Relaxed point defects in CdS (P63mc)

Each is one defect in a periodic cell, named by the atoms that it adds and removes. Nearby atoms may have rearranged, and its site needn't be the most stable one. Unless it was free, the lattice is the bulk crystal's, which may come from another functional.

One interstitial Al atom (AlCd24S24, charge +3), loosely relaxed in r2SCAN+rVV10:
49
Lattice="8.2896 0 -6.7334 -4.1448 7.179 -6.7334 4.1448 7.179 6.7334" pbc="T T T"
Cd 2.16 8.315 -10.249
Cd 4.146 4.902 -10.075
Cd 6.494 8.459 -9.27
S 2.153 8.316 -7.7
S 4.143 4.791 -7.571
Cd 8.057 2.529 -6.981
S 6.178 8.364 -6.947
Cd 2.074 5.967 -6.761
Cd 6.173 13.069 -6.766
Cd 6.154 5.848 -6.556
Cd 3.993 9.62 -6.58
Cd 8.371 9.614 -6.49
Al -2.1 8.363 -5.245
S -0.243 9.414 -4.356
S 8.559 2.262 -4.3
S -2.088 6.284 -4.298
S 6.212 13.121 -4.254
S 4.218 2.41 -4.184
S 2.062 5.991 -4.249
S 6.254 5.928 -4.063
S 4.074 9.556 -4.083
S 8.32 9.661 -4.013
Cd -0.007 4.835 -3.492
Cd 8.351 4.742 -3.374
Cd 4.113 4.819 -3.365
Cd 2.024 8.327 -3.378
Cd 4.163 11.96 -3.354
Cd 10.348 8.337 -3.33
Cd 6.22 8.377 -3.344
S -0.094 4.879 -0.952
S -0.113 11.831 -0.961
S 8.257 4.71 -0.867
S 1.952 8.382 -0.869
S 4.065 4.836 -0.826
S 10.28 8.291 -0.803
S 6.175 8.351 -0.787
S 4.172 11.915 -0.823
S 2.001 1.159 -0.733
Cd 4.273 2.425 -0.486
Cd 1.998 12.907 -0.292
Cd 6.214 5.938 -0.057
Cd 1.971 6.003 -0.034
Cd 4.062 9.5 -0.05
Cd 8.239 9.581 -0.032
S 6.2 5.905 2.519
S 2.039 5.989 2.48
S 4.075 9.601 2.524
Cd 6.213 8.372 2.871
Cd 4.074 4.773 3.231

One interstitial Al atom (AlCd24S24, charge +1), loosely relaxed in r2SCAN+rVV10:
49
Lattice="8.2896 0 -6.7334 -4.1448 7.179 -6.7334 4.1448 7.179 6.7334" pbc="T T T"
Al 4.166 7.201 -11.898
S 4.125 4.815 -7.493
S 6.214 8.346 -7.499
S 2.129 8.38 -7.489
Cd 2.041 5.985 -6.694
Cd 6.23 5.956 -6.699
Cd 4.182 9.603 -6.689
S 4.163 2.47 -4.254
S 8.326 2.303 -4.185
S 2.059 6.023 -4.172
S 6.249 5.971 -4.177
S -2.131 6.057 -4.176
S 8.296 9.544 -4.245
S 0.097 9.582 -4.249
S 4.215 9.636 -4.169
S 6.352 13.245 -4.184
Cd 4.139 4.839 -3.365
Cd 2.157 8.414 -3.356
Cd 6.244 8.361 -3.358
Cd 0.008 4.816 -3.339
Cd 8.312 4.786 -3.347
Cd 4.2 12.017 -3.339
Cd 6.091 1.318 -3.22
Cd -1.876 8.486 -3.233
Cd 8.334 11.799 -3.228
S 2.189 1.257 -0.952
S 10.289 8.418 -0.942
S 0 11.843 -0.947
S -0.002 4.779 -0.812
S 4.174 4.814 -0.841
S 8.305 4.789 -0.819
S 2.107 8.342 -0.834
S 6.194 8.388 -0.835
S 4.132 11.986 -0.814
Cd 0.021 2.353 -0.187
Cd 10.406 5.992 -0.175
Cd 2.024 13.191 -0.177
Cd 4.198 2.435 -0.038
Cd 2.087 5.963 -0.011
Cd 6.233 6.002 -0.014
Cd 0.035 9.512 -0.035
Cd 4.139 9.588 -0.007
Cd 8.262 9.575 -0.046
S 2.092 5.939 2.517
S 6.296 6.02 2.515
S 4.143 9.625 2.523
Cd 4.216 4.8 3.275
Cd 2.093 8.352 3.273
Cd 6.243 8.431 3.264

One interstitial Al atom (AlCd24S24, charge +2, atomic moments summing to 0.5 μB), relaxed in r2SCAN+rVV10:
49
Lattice="8.2896 0 -6.7334 -4.1448 7.179 -6.7334 4.1448 7.179 6.7334" pbc="T T T"
Al 4.177 7.203 -11.771
S 4.148 4.779 -7.498
S 2.083 8.385 -7.498
S 6.239 8.381 -7.503
Cd 2.088 5.994 -6.716
Cd 6.208 5.989 -6.719
Cd 4.164 9.564 -6.717
S 8.322 2.221 -4.241
S 4.113 2.464 -4.228
S 6.226 5.946 -4.203
S -2.212 6.101 -4.237
S 2.052 6.052 -4.2
S 8.316 9.508 -4.227
S 0.114 9.626 -4.229
S 4.244 9.614 -4.202
S 6.421 13.281 -4.246
Cd 2.06 1.256 -3.403
Cd 0.061 4.797 -3.375
Cd 4.112 4.843 -3.365
Cd 8.305 4.841 -3.374
Cd 6.254 8.331 -3.359
Cd 2.171 8.434 -3.359
Cd 4.149 11.966 -3.374
Cd 6.051 1.332 -3.217
Cd -1.836 8.515 -3.221
Cd 8.32 11.754 -3.22
S 2.105 1.227 -0.863
S 8.26 4.746 -0.863
S -0.011 4.853 -0.863
S 10.346 8.376 -0.868
S 0.024 11.93 -0.869
S 4.212 11.956 -0.861
S 4.149 4.801 -0.846
S 2.108 8.378 -0.842
S 6.226 8.365 -0.841
Cd -0.004 2.46 -0.2
Cd 10.333 5.936 -0.191
Cd 2.135 13.145 -0.193
Cd 4.147 2.433 -0.016
Cd 2.096 5.998 -0.021
Cd 6.207 5.987 -0.02
Cd 8.281 9.539 -0.016
Cd 0.056 9.558 -0.015
Cd 4.171 9.558 -0.016
S 2.104 5.928 2.515
S 6.303 6.043 2.515
S 4.118 9.62 2.519
Cd 4.233 4.831 3.328
Cd 2.101 8.327 3.325
